Relaxed surfaces of Nb5N6 (P63/mcm)

Miller indices refer to the conventional cell with roughly a = 5.2 Å, c = 10.4 Å. A slab's termination, or an adsorbate's site, needn't be the most stable one. Unless it was free, the lattice is the bulk crystal's, which may come from another functional.

A (10-12) slab with N6Nb beyond the crystal's formula (48 N and 36 Nb atoms), relaxed in r2SCAN:
84
Lattice="5.2103 0 0 0 13.7732 0 0 0 27.7518" pbc="T T F"
N 1.193 2.065 7.496
N 1.412 8.951 7.496
N 2.09 4.854 8.041
N 0.515 11.741 8.041
N 3.777 0.943 8.255
Nb 2.649 2.994 8.259
N 4.039 7.83 8.255
Nb 5.166 9.88 8.259
Nb 3.582 6.018 8.848
Nb 4.233 12.904 8.848
Nb 0.13 1.865 8.997
N 4.488 3.867 9.045
Nb 2.475 8.752 8.997
N 3.327 10.753 9.045
N 1.907 6.858 9.714
N 0.698 13.745 9.714
Nb 0.968 4.945 9.828
Nb 1.637 11.832 9.828
N 1.831 2.945 10.077
N 0.774 9.832 10.077
N 4.405 5.923 10.763
N 3.41 12.809 10.763
Nb 3.55 3.882 11.073
Nb 4.266 10.769 11.073
N 4.427 1.935 11.288
N 3.388 8.822 11.288
Nb 5.113 0.06 11.613
Nb 2.702 6.947 11.613
N 1.776 4.945 11.857
N 0.829 11.831 11.857
Nb 0.955 2.929 12.146
Nb 1.651 9.815 12.146
N 1.703 0.901 12.461
N 0.902 7.788 12.461
Nb 0.034 5.856 12.686
Nb 2.571 12.742 12.686
N 4.423 3.93 13.035
N 3.393 10.816 13.035
Nb 3.458 1.98 13.282
Nb 4.358 8.867 13.282
N 3.522 6.873 13.581
N 4.293 13.759 13.581
N 1.688 2.934 14.171
N 0.917 9.821 14.171
Nb 0.853 0.94 14.469
Nb 1.752 7.827 14.469
N 0.788 5.877 14.717
N 1.818 12.764 14.717
Nb 5.176 3.952 15.066
Nb 2.639 10.838 15.066
N 4.308 2.019 15.291
N 3.507 8.906 15.291
Nb 4.256 6.878 15.606
Nb 3.56 13.765 15.606
N 3.435 4.863 15.895
N 4.381 11.749 15.895
Nb 2.508 2.86 16.139
Nb 0.097 9.747 16.139
N 1.822 0.986 16.463
N 0.783 7.872 16.463
Nb 1.661 5.925 16.679
Nb 0.944 12.811 16.679
N 0.805 3.884 16.989
N 1.8 10.771 16.989
N 3.379 6.862 17.675
N 4.436 13.749 17.675
Nb 4.242 4.862 17.923
Nb 3.573 11.749 17.923
N 3.303 2.949 18.038
N 4.512 9.835 18.038
N 0.722 5.941 18.707
N 1.883 12.827 18.707
Nb 2.735 1.055 18.755
Nb 5.08 7.942 18.755
Nb 1.628 3.789 18.904
Nb 0.977 10.676 18.904
N 1.171 1.977 19.497
Nb 2.561 6.814 19.493
N 1.434 8.864 19.497
Nb 0.044 13.7 19.493
N 3.121 4.953 19.71
N 4.695 11.84 19.71
N 3.798 0.856 20.256
N 4.018 7.742 20.256

A (10-12) slab with N4 beyond the crystal's formula (40 N and 30 Nb atoms), relaxed in r2SCAN:
70
Lattice="5.2103 0 0 0 13.7732 0 0 0 25.6692" pbc="T T F"
N 1.845 3.103 7.609
N 0.76 9.99 7.609
N 4.17 5.796 8.171
N 3.646 12.682 8.171
Nb 3.391 3.84 8.298
Nb 4.425 10.727 8.298
N 4.425 1.96 8.593
N 3.391 8.846 8.593
Nb 4.985 0.066 8.953
Nb 2.831 6.952 8.953
N 1.808 4.983 9.269
N 0.797 11.869 9.269
Nb 0.969 2.897 9.384
Nb 1.636 9.783 9.384
N 1.686 0.876 9.685
N 0.919 7.763 9.685
Nb 0.206 5.804 9.885
Nb 2.399 12.691 9.885
N 4.477 3.943 10.283
N 3.338 10.83 10.283
Nb 3.445 2.015 10.547
Nb 4.37 8.902 10.547
N 4.274 0.03 10.778
N 3.541 6.917 10.778
N 1.716 2.919 11.452
N 0.89 9.806 11.452
Nb 0.856 0.935 11.741
Nb 1.749 7.821 11.741
N 0.783 5.873 11.961
N 1.822 12.76 11.961
Nb 0.018 3.885 12.254
Nb 2.587 10.772 12.254
N 4.326 2.003 12.57
N 3.49 8.889 12.57
Nb 4.286 6.869 12.835
Nb 3.529 13.755 12.835
N 3.49 4.848 13.099
N 4.326 11.734 13.099
Nb 2.587 2.965 13.415
Nb 0.018 9.852 13.415
N 1.822 0.978 13.708
N 0.783 7.864 13.708
Nb 1.749 5.916 13.928
Nb 0.856 12.802 13.928
N 0.89 3.932 14.218
N 1.716 10.818 14.218
N 3.541 6.82 14.891
N 4.274 13.707 14.891
Nb 4.37 4.836 15.122
Nb 3.445 11.722 15.122
N 3.338 2.907 15.386
N 4.477 9.794 15.386
Nb 2.399 1.046 15.784
Nb 0.206 7.933 15.784
N 0.919 5.975 15.984
N 1.686 12.861 15.984
Nb 1.636 3.954 16.285
Nb 0.969 10.84 16.285
N 0.797 1.868 16.4
N 1.808 8.754 16.4
Nb 2.831 6.785 16.716
Nb 4.985 13.671 16.716
N 3.391 4.891 17.077
N 4.425 11.778 17.077
Nb 4.425 3.01 17.372
Nb 3.391 9.897 17.372
N 3.646 1.055 17.498
N 4.17 7.941 17.498
N 0.76 3.747 18.06
N 1.845 10.634 18.06

A (10-12) slab with N6Nb3 beyond the crystal's formula (48 N and 38 Nb atoms), relaxed in r2SCAN:
86
Lattice="5.2103 0 0 0 13.7732 0 0 0 27.8312" pbc="T T F"
N 1.958 6.743 7.441
N 0.647 13.63 7.441
N 3.422 3.021 7.905
Nb 2.898 5.052 7.879
N 4.394 9.907 7.905
Nb 4.918 11.939 7.879
Nb 4.4 1.141 8.261
Nb 3.415 8.028 8.261
N 4.398 6.041 8.483
N 3.418 12.927 8.483
N 0.824 1.945 9.181
N 1.782 8.831 9.181
Nb 0.9 6.868 9.347
Nb 1.705 13.754 9.347
N 1.888 4.91 9.592
N 0.717 11.796 9.592
Nb 2.545 2.825 9.729
Nb 0.06 9.711 9.729
N 3.434 1.038 10.271
N 4.381 7.924 10.271
Nb 3.574 5.933 10.556
Nb 4.242 12.82 10.556
N 4.293 3.883 10.801
N 3.523 10.769 10.801
Nb 5.151 2.01 11.086
Nb 2.665 8.897 11.086
N 0.8 0.031 11.366
N 1.806 6.918 11.366
Nb 0.863 4.949 11.603
Nb 1.742 11.835 11.603
N 1.683 2.972 11.841
N 0.922 9.858 11.841
N 4.339 5.885 12.556
N 3.476 12.771 12.556
Nb 3.43 3.894 12.802
Nb 4.386 10.781 12.802
N 4.356 1.929 13.065
N 3.459 8.815 13.065
Nb 2.597 6.881 13.335
Nb 0.008 13.768 13.335
N 1.711 4.953 13.623
N 0.894 11.839 13.623
Nb 0.899 2.939 13.916
Nb 1.706 9.825 13.916
N 1.711 0.924 14.208
N 0.894 7.811 14.208
Nb 0.008 5.883 14.496
Nb 2.597 12.769 14.496
N 4.356 3.948 14.766
N 3.459 10.835 14.766
Nb 3.43 1.983 15.029
Nb 4.386 8.869 15.029
N 3.476 6.879 15.275
N 4.339 13.766 15.275
N 1.683 2.905 15.99
N 0.922 9.792 15.99
Nb 0.863 0.928 16.228
Nb 1.742 7.815 16.228
N 0.8 5.846 16.465
N 1.806 12.732 16.465
Nb 5.151 3.867 16.745
Nb 2.665 10.753 16.745
N 4.293 1.994 17.03
N 3.523 8.881 17.03
Nb 4.242 6.83 17.276
Nb 3.574 13.717 17.276
N 3.434 4.839 17.56
N 4.381 11.726 17.56
Nb 2.545 3.052 18.102
Nb 0.06 9.939 18.102
N 1.888 0.967 18.239
N 0.717 7.854 18.239
Nb 1.705 5.896 18.484
Nb 0.9 12.783 18.484
N 0.824 3.932 18.651
N 1.782 10.819 18.651
N 3.418 6.723 19.348
N 4.398 13.61 19.348
Nb 4.4 4.736 19.57
Nb 3.415 11.622 19.57
N 3.422 2.856 19.926
N 4.394 9.743 19.926
Nb 2.898 0.825 19.952
Nb 4.918 7.711 19.952
N 0.647 6.021 20.39
N 1.958 12.907 20.39

A (10-12) slab with N8Nb3 beyond the crystal's formula (38 N and 28 Nb atoms), relaxed in r2SCAN:
66
Lattice="5.2103 0 0 0 13.7732 0 0 0 25.6692" pbc="T T F"
N 3.312 12.886 7.627
N 1.057 1.841 8.152
N 1.485 8.939 8.212
Nb 1.776 13.624 8.292
N 1.983 4.859 8.646
N 0.678 11.772 8.622
Nb 2.425 2.988 8.924
Nb 0.043 9.866 8.94
N 4.094 7.837 8.982
N 3.431 1.034 9.238
Nb 4.198 12.73 9.425
Nb 3.495 6.002 9.491
N 4.372 3.859 9.648
Nb 2.55 8.759 9.744
Nb 5.03 1.869 9.836
N 3.419 10.726 9.767
N 0.712 13.77 10.287
N 1.886 6.872 10.374
Nb 0.924 4.984 10.475
Nb 1.706 11.819 10.564
N 1.722 2.99 10.749
N 0.814 9.829 10.779
N 4.363 5.918 11.362
N 3.472 12.766 11.488
Nb 3.513 3.904 11.691
Nb 4.302 10.767 11.772
N 4.457 1.959 11.929
N 3.359 8.819 11.992
Nb 0.018 0.01 12.261
Nb 2.68 6.913 12.323
N 1.726 4.967 12.485
N 0.852 11.837 12.591
Nb 0.963 2.958 12.794
Nb 1.642 9.806 12.875
N 1.753 0.927 13.078
N 0.879 7.797 13.185
Nb 5.135 5.851 13.346
Nb 2.587 12.753 13.408
N 4.456 3.945 13.677
N 3.359 10.805 13.741
Nb 3.513 1.997 13.898
Nb 4.303 8.859 13.978
N 4.343 13.771 14.182
N 3.452 6.846 14.308
N 1.791 2.935 14.89
N 0.883 9.773 14.92
Nb 0.899 0.945 15.105
Nb 1.681 7.78 15.195
N 0.719 5.892 15.295
N 1.893 12.767 15.382
Nb 2.786 10.894 15.833
N 4.396 2.037 15.902
Nb 0.055 4.005 15.925
N 3.444 8.904 16.021
Nb 3.617 0.033 16.245
Nb 4.32 6.762 16.178
N 4.385 11.729 16.431
Nb 2.562 2.898 16.729
N 3.722 4.927 16.687
Nb 0.18 9.776 16.745
N 1.927 0.992 17.047
N 0.622 7.904 17.023
Nb 0.829 12.913 17.377
N 1.12 3.825 17.457
N 1.548 10.923 17.518
N 4.503 13.651 18.042

A (10-12) slab with N6Nb beyond the crystal's formula (48 N and 36 Nb atoms), relaxed in r2SCAN:
84
Lattice="5.2103 0 0 0 13.7732 0 0 0 29.0779" pbc="T T F"
N 3.4 12.962 7.583
N 1.031 1.921 8.145
Nb 1.833 13.734 8.263
N 0.829 12.012 8.625
N 1.851 4.935 8.719
N 3.574 7.816 8.774
Nb 2.379 3.051 8.96
N 3.418 1.097 9.221
Nb 4.281 12.692 9.283
Nb 3.32 6.105 9.485
N 4.278 3.891 9.691
Nb 5.003 1.903 9.831
N 3.46 10.787 9.762
Nb 2.679 8.989 10.043
N 0.751 0.085 10.287
Nb 0.793 5.021 10.519
N 1.752 6.9 10.498
Nb 1.727 11.844 10.481
N 1.665 3.026 10.773
N 0.97 9.881 10.833
N 4.265 5.946 11.436
N 3.493 12.785 11.436
Nb 3.454 3.917 11.742
Nb 4.424 10.768 11.714
N 4.408 1.961 11.935
N 3.438 8.844 11.941
Nb 5.209 -0.001 12.175
Nb 2.581 6.903 12.327
N 1.704 4.971 12.545
N 0.886 11.844 12.538
Nb 0.895 2.956 12.805
Nb 1.708 9.834 12.869
N 1.694 0.913 13.103
N 0.878 7.819 13.17
Nb 2.608 12.705 13.316
Nb 5.184 5.89 13.387
N 4.38 3.947 13.705
N 3.451 10.83 13.745
Nb 3.437 1.983 13.907
Nb 4.388 8.877 13.975
N 4.297 13.766 14.143
N 3.514 6.877 14.272
N 1.696 2.93 14.806
N 0.913 9.814 14.935
Nb 0.823 0.93 15.103
Nb 1.773 7.824 15.171
N 1.759 12.751 15.333
N 0.83 5.86 15.373
Nb 0.027 3.918 15.691
Nb 2.603 10.875 15.762
N 4.332 1.988 15.908
N 3.516 8.894 15.975
Nb 3.503 13.746 16.209
Nb 4.315 6.852 16.273
N 3.507 4.836 16.533
N 4.325 11.736 16.54
Nb 2.629 2.904 16.75
Nb 0.001 9.808 16.903
N 1.772 0.963 17.137
N 0.802 7.846 17.143
Nb 1.757 5.89 17.336
Nb 0.786 12.812 17.364
N 0.946 3.861 17.642
N 1.717 10.796 17.642
N 4.24 13.699 18.244
N 3.545 6.781 18.305
N 3.459 2.907 18.58
Nb 4.417 4.786 18.559
Nb 3.483 11.736 18.597
N 4.459 9.722 18.791
Nb 2.531 0.818 19.035
Nb 0.207 7.904 19.247
N 1.75 12.794 19.316
N 0.932 5.916 19.387
Nb 1.891 3.702 19.592
Nb 0.93 10.889 19.795
N 1.792 8.71 19.857
Nb 2.831 6.756 20.118
N 1.636 1.991 20.304
N 3.359 4.872 20.359
N 4.381 11.568 20.453
Nb 3.378 9.846 20.815
N 4.179 7.886 20.933
N 1.811 10.619 21.495

A (10-12) slab with N10Nb4 beyond the crystal's formula (46 N and 34 Nb atoms), relaxed in r2SCAN:
80
Lattice="5.2103 0 0 0 13.7732 0 0 0 27.8312" pbc="T T F"
N 0.824 13.696 7.455
N 4.743 10.125 7.846
Nb 5.044 12.038 7.838
N 3.437 2.714 7.859
Nb 4.588 1.184 8.299
N 3.51 13.005 8.459
N 4.436 6.01 8.694
N 1.597 8.655 9.235
N 0.915 1.988 9.287
Nb 1.771 0.024 9.372
Nb 0.775 6.736 9.361
Nb 2.673 3.074 9.496
Nb 5.207 9.734 9.608
N 0.768 11.838 9.604
N 1.83 4.944 9.69
N 3.553 1.162 10.115
N 4.335 7.966 10.291
Nb 3.554 5.896 10.474
Nb 4.296 12.846 10.534
N 4.265 3.899 10.804
N 3.522 10.757 10.764
Nb 2.647 8.846 10.916
Nb 0.023 2.14 11.203
N 0.838 0.065 11.377
N 1.857 6.908 11.389
Nb 0.833 4.968 11.64
Nb 1.77 11.841 11.58
N 0.942 9.892 11.816
N 1.696 2.986 11.909
N 3.491 12.78 12.544
N 4.302 5.887 12.568
Nb 3.409 3.893 12.832
Nb 4.396 10.781 12.764
N 3.43 8.828 13.016
N 4.348 1.925 13.079
Nb 5.21 13.743 13.301
Nb 2.608 6.958 13.35
N 0.901 11.854 13.593
N 1.706 4.968 13.658
Nb 1.707 9.835 13.868
Nb 0.898 2.928 13.964
N 1.704 0.91 14.238
N 0.899 7.796 14.173
Nb 5.207 5.806 14.481
Nb 2.606 12.793 14.53
N 4.386 3.936 14.815
N 3.467 10.839 14.752
Nb 4.407 8.871 14.999
Nb 3.419 1.983 15.068
N 3.513 6.877 15.263
N 4.325 13.756 15.287
N 0.909 9.777 15.922
N 1.663 2.872 16.015
Nb 1.772 7.795 16.191
Nb 0.835 0.923 16.251
N 0.748 5.856 16.443
N 1.767 12.698 16.454
Nb 2.582 10.624 16.629
Nb 5.169 3.917 16.916
N 3.551 8.865 17.027
N 4.294 2.006 17.067
Nb 3.519 13.691 17.297
Nb 4.261 6.868 17.357
N 3.48 4.798 17.54
N 4.262 11.602 17.717
N 0.775 7.82 18.141
N 1.837 0.926 18.227
Nb 2.608 3.03 18.223
Nb 5.143 9.689 18.335
Nb 1.831 6.027 18.47
N 1.69 10.776 18.544
Nb 0.834 12.739 18.46
N 1.008 4.108 18.596
N 3.379 6.754 19.137
N 4.305 13.532 19.373
Nb 3.227 11.58 19.532
Nb 2.772 0.726 19.994
N 3.073 2.638 19.985
N 4.379 10.05 19.972
N 1.782 12.841 20.376

A (10-12) slab with N4Nb beyond the crystal's formula (46 N and 36 Nb atoms), relaxed in r2SCAN:
82
Lattice="5.2103 0 0 0 13.7732 0 0 0 27.8312" pbc="T T F"
N 0.735 13.552 7.426
N 3.445 2.674 7.847
N 4.52 9.918 7.796
Nb 4.993 11.895 7.906
Nb 4.558 1.082 8.269
N 4.426 6.425 8.374
Nb 3.599 8.219 8.353
N 3.483 12.917 8.491
N 1.781 8.732 9.144
N 0.891 1.927 9.233
Nb 0.834 6.798 9.428
Nb 1.746 13.74 9.369
Nb 2.661 3.044 9.465
N 1.802 4.95 9.644
N 0.79 11.795 9.633
Nb 0.103 9.722 9.772
N 3.526 1.122 10.108
N 4.378 7.921 10.356
Nb 3.526 5.909 10.474
Nb 4.293 12.824 10.544
N 4.26 3.903 10.736
N 3.536 10.774 10.818
Nb 0.003 2.107 11.139
Nb 2.684 8.882 11.074
N 0.835 0.057 11.372
N 1.808 6.917 11.404
Nb 0.837 4.962 11.61
Nb 1.773 11.84 11.61
N 0.944 9.863 11.838
N 1.675 2.98 11.868
N 4.309 5.879 12.539
N 3.493 12.779 12.566
Nb 3.405 3.892 12.789
Nb 4.398 10.787 12.804
N 4.346 1.926 13.046
N 3.453 8.814 13.066
Nb 2.608 6.854 13.329
Nb 0.019 13.757 13.298
N 1.695 4.957 13.631
N 0.907 11.837 13.615
Nb 0.883 2.939 13.928
Nb 1.722 9.825 13.904
N 1.698 0.926 14.216
N 0.91 7.806 14.2
Nb 5.207 5.91 14.503
Nb 2.587 12.78 14.533
N 4.362 3.95 14.765
N 3.469 10.837 14.785
Nb 3.417 1.977 15.027
Nb 4.41 8.872 15.042
N 3.507 6.885 15.292
N 4.322 13.758 15.265
N 1.661 2.9 15.993
N 0.93 9.784 15.963
Nb 0.833 0.923 16.221
Nb 1.768 7.802 16.222
N 0.797 5.847 16.427
N 1.77 12.706 16.459
Nb 2.602 10.657 16.692
Nb 5.132 3.882 16.758
N 4.279 1.99 17.013
N 3.556 8.86 17.095
Nb 3.522 13.713 17.287
Nb 4.289 6.855 17.357
N 3.437 4.843 17.475
N 4.289 11.642 17.723
Nb 2.502 3.042 18.059
N 1.815 0.969 18.198
N 0.803 7.814 18.187
Nb 1.771 5.966 18.404
Nb 5.154 9.72 18.366
Nb 0.859 12.797 18.462
N 1.715 10.837 18.598
N 0.824 4.031 18.687
N 4.333 13.62 19.34
Nb 4.216 4.545 19.479
N 3.389 6.338 19.457
Nb 3.258 11.682 19.562
Nb 2.823 0.868 19.926
N 3.296 2.846 20.036
N 4.371 10.089 19.984
N 1.87 12.985 20.406

A (10-12) slab with N8Nb4 beyond the crystal's formula (44 N and 34 Nb atoms), relaxed in r2SCAN:
78
Lattice="5.2103 0 0 0 13.7732 0 0 0 27.8312" pbc="T T F"
N 0.815 13.724 7.433
N 4.674 10.135 7.769
Nb 5.051 12.069 7.83
N 3.488 2.803 7.886
Nb 4.589 1.203 8.292
N 3.516 13.031 8.447
N 1.608 8.746 9.237
N 0.919 2.008 9.276
Nb 1.769 0.043 9.369
Nb 2.688 3.108 9.51
Nb 5.063 9.673 9.503
N 1.849 5.019 9.622
Nb 0.876 6.873 9.598
N 0.748 11.83 9.575
N 4.273 7.77 9.991
N 3.545 1.171 10.115
Nb 4.293 12.856 10.518
Nb 3.52 5.925 10.632
N 4.277 3.916 10.792
N 3.521 10.771 10.756
Nb 2.546 8.893 10.955
Nb 0.015 2.112 11.187
N 0.835 0.068 11.366
N 1.701 6.946 11.414
Nb 1.766 11.851 11.559
Nb 0.832 4.94 11.668
N 0.934 9.882 11.79
N 1.685 2.976 11.91
N 3.492 12.781 12.541
N 4.322 5.859 12.594
Nb 4.396 10.783 12.744
Nb 3.405 3.869 12.84
N 3.465 8.818 13.004
N 4.339 1.921 13.093
Nb 2.615 6.904 13.293
Nb 0.008 13.754 13.305
N 0.908 11.844 13.578
N 1.69 4.954 13.661
Nb 1.723 9.837 13.855
Nb 0.882 2.926 13.976
N 0.915 7.81 14.17
N 1.697 0.92 14.253
Nb 5.201 5.859 14.538
Nb 2.597 12.783 14.526
N 3.476 10.843 14.738
N 4.35 3.946 14.827
Nb 4.41 8.895 14.991
Nb 3.419 1.98 15.088
N 3.494 6.904 15.237
N 4.323 13.756 15.291
N 0.92 9.787 15.921
N 1.671 2.882 16.041
Nb 1.773 7.823 16.163
Nb 0.839 0.913 16.272
N 0.904 5.818 16.417
N 1.77 12.695 16.465
Nb 2.591 10.652 16.644
Nb 0.059 3.871 16.876
N 3.538 8.848 17.039
N 4.295 1.993 17.076
Nb 4.295 6.839 17.199
Nb 3.522 13.681 17.313
N 4.27 11.592 17.716
N 3.542 4.994 17.841
Nb 1.73 5.891 18.233
N 0.756 7.744 18.209
N 1.857 0.934 18.256
Nb 2.753 3.091 18.328
Nb 5.127 9.656 18.321
Nb 0.836 12.721 18.462
N 0.998 4.018 18.594
N 1.686 10.756 18.555
N 4.3 13.506 19.384
Nb 3.226 11.56 19.539
N 4.328 9.96 19.946
Nb 2.764 0.694 20.001
N 3.141 2.628 20.062
N 1.79 12.812 20.398

A (10-12) slab with N4Nb beyond the crystal's formula (46 N and 36 Nb atoms), relaxed in r2SCAN:
82
Lattice="5.2103 0 0 0 13.7732 0 0 0 27.7518" pbc="T T F"
N 1.028 1.993 7.471
Nb 1.713 0.071 7.804
N 0.731 12.157 7.813
N 1.854 4.92 8.038
N 3.592 7.815 8.113
N 3.49 0.951 8.328
Nb 2.448 3.092 8.31
Nb 3.336 6.104 8.828
Nb 4.31 12.715 8.82
N 4.302 3.876 9.017
Nb 5.059 1.84 9.121
N 3.435 10.793 9.086
Nb 2.669 8.963 9.381
N 0.862 0.067 9.681
N 1.732 6.902 9.81
Nb 0.786 5.005 9.851
Nb 1.722 11.816 9.856
N 1.682 2.993 10.091
N 0.953 9.873 10.152
N 4.278 5.929 10.759
N 3.475 12.767 10.805
Nb 4.404 10.762 11.04
Nb 3.469 3.89 11.074
N 4.387 1.94 11.251
N 3.43 8.831 11.271
Nb 5.197 0.041 11.555
Nb 2.593 6.85 11.63
N 1.698 4.95 11.865
N 0.888 11.849 11.873
Nb 0.902 2.941 12.127
Nb 1.699 9.828 12.199
N 1.708 0.907 12.441
N 0.882 7.801 12.505
Nb 5.162 5.885 12.712
Nb 2.607 12.724 12.696
N 4.393 3.933 13.036
N 3.449 10.831 13.071
Nb 3.442 1.981 13.256
Nb 4.379 8.867 13.302
N 4.311 13.765 13.501
N 3.517 6.88 13.61
N 1.693 2.928 14.141
N 0.9 9.815 14.251
Nb 0.831 0.94 14.45
Nb 1.769 7.826 14.496
N 0.817 5.874 14.716
N 1.761 12.749 14.681
Nb 0.048 3.922 15.04
Nb 2.603 10.857 15.056
N 4.328 2.006 15.246
N 3.502 8.9 15.311
Nb 4.308 6.866 15.625
Nb 3.511 13.752 15.553
N 3.512 4.857 15.887
N 4.322 11.732 15.879
Nb 2.617 2.957 16.121
Nb 0.013 9.766 16.197
N 1.781 0.976 16.481
N 0.823 7.867 16.501
Nb 1.741 5.917 16.678
Nb 0.806 12.818 16.712
N 1.735 10.813 16.947
N 0.932 3.878 16.992
N 4.257 13.707 17.6
N 3.529 6.814 17.661
N 3.479 2.905 17.941
Nb 4.425 4.803 17.9
Nb 3.488 11.764 17.896
N 4.348 9.74 18.071
Nb 2.541 0.844 18.37
Nb 0.151 7.967 18.63
N 0.908 5.931 18.735
N 1.776 12.787 18.666
Nb 1.874 3.703 18.924
Nb 0.9 10.865 18.932
Nb 2.762 6.715 19.442
N 1.72 8.856 19.424
N 1.618 1.992 19.639
N 3.356 4.887 19.714
Nb 3.497 9.736 19.948
N 4.48 11.423 19.939
N 4.182 7.815 20.28

A (10-12) slab with N added as an adsorbate (37 N and 30 Nb atoms), relaxed in RPBE with the first 44 atoms held:
67
Lattice="5.2529 0 0 0 13.8613 0 0 0 24.4208" pbc="T T F"
N 1.017 2.011 6.193
N 1.609 8.942 6.193
Nb 1.697 0.098 6.617
N 1.865 5.01 6.633
Nb 0.929 7.029 6.617
N 0.762 11.941 6.633
Nb 2.448 3.085 7.041
Nb 0.178 10.016 7.041
N 3.46 0.951 7.089
N 4.419 7.882 7.089
Nb 3.528 5.946 7.656
Nb 4.351 12.877 7.656
N 4.361 3.896 7.783
N 3.519 10.827 7.783
Nb 5.093 1.849 7.932
Nb 2.786 8.779 7.932
N 0.908 0.037 8.46
N 1.718 6.968 8.46
Nb 0.83 4.963 8.661
Nb 1.796 11.894 8.661
N 1.693 2.968 8.863
N 0.934 9.899 8.863
N 4.353 5.88 9.606
N 3.526 12.81 9.606
Nb 3.492 3.889 9.845
Nb 4.388 10.82 9.845
N 4.418 1.935 10.066
N 3.461 8.866 10.066
Nb 5.246 0.001 10.316
Nb 2.633 6.932 10.316
N 1.719 4.95 10.657
N 0.908 11.88 10.657
Nb 0.912 2.931 10.96
Nb 1.714 9.862 10.96
N 1.719 0.912 11.264
N 0.908 7.843 11.264
Nb 5.246 5.861 11.605
Nb 2.633 12.792 11.605
N 4.418 3.927 11.855
N 3.461 10.857 11.855
Nb 3.492 1.973 12.076
Nb 4.388 8.903 12.076
N 3.526 6.913 12.315
N 4.353 13.844 12.315
N 1.688 2.877 13.039
N 0.939 9.831 13.044
Nb 0.834 0.896 13.255
Nb 1.774 7.809 13.275
N 0.744 5.852 13.546
N 1.71 12.757 13.462
Nb 5.023 3.962 13.958
Nb 2.782 10.948 13.981
N 3.519 8.922 14.116
N 4.333 1.975 14.171
Nb 3.526 13.78 14.263
Nb 4.269 6.913 14.446
N 3.429 4.798 14.586
N 4.413 11.856 14.838
Nb 2.382 2.786 14.888
Nb 0.168 9.748 14.859
N 0.774 7.848 15.245
N 1.844 0.858 15.299
Nb 0.923 12.712 15.305
Nb 1.818 5.945 15.539
N 1.059 3.967 15.698
N 1.622 10.801 15.706
N 3.372 6.704 16.233

A (10-12) slab with OH added as an adsorbate (1 H, 36 N, 30 Nb and 1 O atoms), relaxed in r2SCAN with the first 44 atoms held:
68
Lattice="5.2103 0 0 0 13.7732 0 0 0 24.3431" pbc="T T F"
N 1.018 2.02 6.195
N 1.587 8.906 6.195
Nb 1.683 0.103 6.612
N 1.853 4.995 6.63
Nb 0.923 6.99 6.612
N 0.752 11.882 6.63
Nb 2.436 3.087 7.02
Nb 0.169 9.973 7.02
N 3.432 0.978 7.094
N 4.383 7.865 7.094
Nb 3.509 5.928 7.638
Nb 4.306 12.814 7.638
N 4.326 3.882 7.773
N 3.489 10.768 7.773
Nb 5.061 1.855 7.909
Nb 2.755 8.741 7.909
N 0.897 0.056 8.443
N 1.709 6.943 8.443
Nb 0.823 4.95 8.641
Nb 1.782 11.837 8.641
N 1.683 2.971 8.828
N 0.922 9.858 8.828
N 4.317 5.864 9.581
N 3.499 12.751 9.581
Nb 3.464 3.887 9.817
Nb 4.352 10.773 9.817
N 4.392 1.945 10.03
N 3.424 8.832 10.03
Nb 5.2 0.028 10.282
Nb 2.615 6.914 10.282
N 1.703 4.95 10.621
N 0.902 11.837 10.621
Nb 0.91 2.939 10.922
Nb 1.695 9.825 10.922
N 1.703 0.927 11.222
N 0.902 7.813 11.222
Nb 5.2 5.849 11.561
Nb 2.615 12.736 11.561
N 4.392 3.932 11.813
N 3.424 10.818 11.813
Nb 3.464 1.99 12.026
Nb 4.352 8.877 12.026
N 4.317 0.013 12.262
N 3.499 6.9 12.262
N 1.674 2.908 13.003
N 0.926 9.799 13.005
Nb 0.822 0.933 13.201
Nb 1.771 7.809 13.204
N 0.839 5.839 13.431
N 1.708 12.72 13.399
Nb 5.01 4.01 13.944
Nb 2.752 10.934 13.938
N 4.313 1.999 14.072
N 3.494 8.89 14.056
Nb 3.503 13.742 14.209
Nb 4.273 6.854 14.291
N 3.361 4.844 14.617
Nb 2.42 2.829 14.801
Nb 0.171 9.703 14.805
N 4.382 11.804 14.753
N 1.834 0.905 15.218
N 0.78 7.806 15.191
Nb 0.925 12.678 15.233
Nb 1.727 5.86 15.302
N 0.977 3.934 15.601
N 1.592 10.749 15.649
O 3.311 6.853 16.291
H 3.083 7.722 16.637

A (10-12) slab with OH added as an adsorbate (1 H, 36 N, 30 Nb and 1 O atoms), relaxed in HSE06+D4 with the first 44 atoms held:
68
Lattice="5.2103 0 0 0 13.7732 0 0 0 24.3431" pbc="T T F"
N 1.018 2.02 6.195
N 1.587 8.906 6.195
Nb 1.683 0.103 6.612
N 1.853 4.995 6.63
Nb 0.923 6.99 6.612
N 0.752 11.882 6.63
Nb 2.436 3.087 7.02
Nb 0.169 9.973 7.02
N 3.432 0.978 7.094
N 4.383 7.865 7.094
Nb 3.509 5.928 7.638
Nb 4.306 12.814 7.638
N 4.326 3.882 7.773
N 3.489 10.768 7.773
Nb 5.061 1.855 7.909
Nb 2.755 8.741 7.909
N 0.897 0.056 8.443
N 1.709 6.943 8.443
Nb 0.823 4.95 8.641
Nb 1.782 11.837 8.641
N 1.683 2.971 8.828
N 0.922 9.858 8.828
N 4.317 5.864 9.581
N 3.499 12.751 9.581
Nb 3.464 3.887 9.817
Nb 4.352 10.773 9.817
N 4.392 1.945 10.03
N 3.424 8.832 10.03
Nb 5.2 0.028 10.282
Nb 2.615 6.914 10.282
N 1.703 4.95 10.621
N 0.902 11.837 10.621
Nb 0.91 2.939 10.922
Nb 1.695 9.825 10.922
N 1.703 0.927 11.222
N 0.902 7.813 11.222
Nb 5.2 5.849 11.561
Nb 2.615 12.736 11.561
N 4.392 3.932 11.813
N 3.424 10.818 11.813
Nb 3.464 1.99 12.026
Nb 4.352 8.877 12.026
N 4.317 0.013 12.262
N 3.499 6.9 12.262
N 1.663 2.895 12.968
N 0.929 9.782 12.975
Nb 0.806 0.935 13.165
Nb 1.78 7.807 13.168
N 1.693 12.724 13.35
N 0.848 5.829 13.386
Nb 4.992 4.012 13.902
Nb 2.723 10.945 13.884
N 4.297 2.002 14.045
N 3.501 8.883 14.029
Nb 4.277 6.838 14.24
Nb 3.481 13.735 14.159
N 3.357 4.824 14.552
Nb 2.393 2.801 14.746
N 4.363 11.799 14.665
Nb 0.172 9.662 14.755
N 1.81 0.902 15.143
N 0.788 7.785 15.122
Nb 0.91 12.636 15.148
Nb 1.727 5.84 15.231
N 0.989 3.925 15.534
N 1.533 10.732 15.612
O 3.305 6.824 16.218
H 3.078 7.689 16.569
